Relaxed surfaces of YSc2O4 (Cmcm)

Miller indices refer to the conventional cell with roughly a = 3.1 Å, b = 10.4 Å, c = 10.4 Å. A slab's termination, or an adsorbate's site, needn't be the most stable one. Unless it was free, the lattice is the bulk crystal's, which may come from another functional.

A (130) slab with Sc2YO2 beyond the crystal's formula (O38Sc20Y10), relaxed in r2SCAN:
68
Lattice="6.9703 0 0 0 10.2908 0 0 0 26.2229" pbc="T T F"
Y 6.695 7.718 7.829
O 4.859 6.3 8.185
O 4.859 9.137 8.185
Sc 2.68 5.912 8.28
Sc 2.68 9.525 8.28
O 0.637 5.385 8.497
O 0.637 10.051 8.497
Sc 5.596 0.656 8.755
Sc 5.596 4.49 8.755
O 3.427 1.104 8.952
O 3.427 4.041 8.952
Y 1.788 2.573 9.086
O 6.418 2.573 9.242
Y 4.543 7.718 9.972
O 6.831 7.718 10.001
O 2.738 6.318 10.43
O 2.738 9.118 10.43
Sc 0.605 5.852 10.568
Sc 0.605 9.584 10.568
O 5.574 0.087 10.799
O 5.574 5.059 10.799
Sc 3.504 0.719 11.055
Sc 3.504 4.426 11.055
O 1.377 1.19 11.189
O 1.377 3.955 11.189
Y 6.514 2.573 11.516
O 4.24 2.573 11.666
Y 2.514 7.718 12.323
O 4.782 7.718 12.262
O 0.669 6.338 12.736
O 0.669 9.098 12.736
Sc 5.499 5.851 12.846
Sc 5.499 9.585 12.846
O 3.465 0 13.111
O 3.465 5.145 13.111
Sc 1.431 0.706 13.377
Sc 1.431 4.44 13.377
O 6.261 1.193 13.487
O 6.261 3.953 13.487
Y 4.416 2.573 13.9
O 2.148 2.573 13.961
O 2.69 7.718 14.557
Y 0.416 7.718 14.707
O 5.553 6.336 15.034
O 5.553 9.101 15.034
Sc 3.426 5.865 15.168
Sc 3.426 9.571 15.168
O 1.356 5.232 15.424
O 1.356 10.204 15.424
Sc 6.325 0.707 15.655
Sc 6.325 4.439 15.655
O 4.192 1.173 15.793
O 4.192 3.973 15.793
O 0.098 2.573 16.222
Y 2.387 2.573 16.251
O 0.512 7.718 16.98
Y 5.142 7.718 17.137
O 3.503 6.25 17.271
O 3.503 9.186 17.271
Sc 1.333 5.801 17.468
Sc 1.333 9.635 17.468
O 6.293 0.24 17.726
O 6.293 4.906 17.726
Sc 4.25 0.766 17.943
Sc 4.25 4.379 17.943
O 2.071 1.154 18.038
O 2.071 3.991 18.038
Y 0.235 2.573 18.394

A (130) slab with Sc4O6 beyond the crystal's formula (O38Sc20Y8), relaxed in r2SCAN:
66
Lattice="6.9703 0 0 0 10.2908 0 0 0 25.3754" pbc="T T F"
O 1.865 6.121 7.773
O 1.865 9.315 7.773
Sc 6.851 5.709 7.934
Sc 6.851 9.727 7.934
O 4.924 0.292 8.239
O 4.924 4.854 8.239
Sc 2.793 0.679 8.385
Sc 2.793 4.467 8.385
O 0.64 1.202 8.624
O 0.64 3.944 8.624
Y 5.778 2.573 8.813
O 3.473 2.573 8.905
Y 1.992 7.718 9.255
O 4.169 7.718 9.668
O 6.91 6.288 9.949
O 6.91 9.148 9.949
Sc 4.782 5.839 10.126
Sc 4.782 9.597 10.126
O 2.792 0.108 10.388
O 2.792 5.038 10.388
Sc 0.705 0.745 10.681
Sc 0.705 4.4 10.681
O 5.564 1.231 10.856
O 5.564 3.914 10.856
Y 3.668 2.573 11.189
O 1.412 2.573 11.357
O 2.004 7.718 11.684
Y 6.746 7.718 11.768
O 4.88 6.318 12.281
O 4.88 9.119 12.281
Sc 2.719 5.882 12.401
Sc 2.719 9.554 12.401
O 0.685 0 12.688
O 0.685 5.145 12.688
Sc 5.621 0.737 12.975
Sc 5.621 4.409 12.975
O 3.46 1.172 13.094
O 3.46 3.973 13.094
Y 1.594 2.573 13.608
O 6.336 2.573 13.692
O 6.928 7.718 14.018
Y 4.672 7.718 14.186
O 2.776 6.376 14.52
O 2.776 9.06 14.52
Sc 0.665 5.891 14.695
Sc 0.665 9.545 14.695
O 5.548 5.253 14.988
O 5.548 10.183 14.988
Sc 3.559 0.694 15.249
Sc 3.559 4.452 15.249
O 1.43 1.142 15.426
O 1.43 4.003 15.426
O 4.171 2.573 15.708
Y 6.348 2.573 16.12
O 4.867 7.718 16.471
Y 2.562 7.718 16.563
O 0.73 6.347 16.752
O 0.73 9.089 16.752
Sc 5.547 5.824 16.991
Sc 5.547 9.612 16.991
O 3.416 5.437 17.137
O 3.416 9.999 17.137
Sc 1.49 0.564 17.441
Sc 1.49 4.582 17.441
O 6.475 0.976 17.602
O 6.475 4.17 17.602
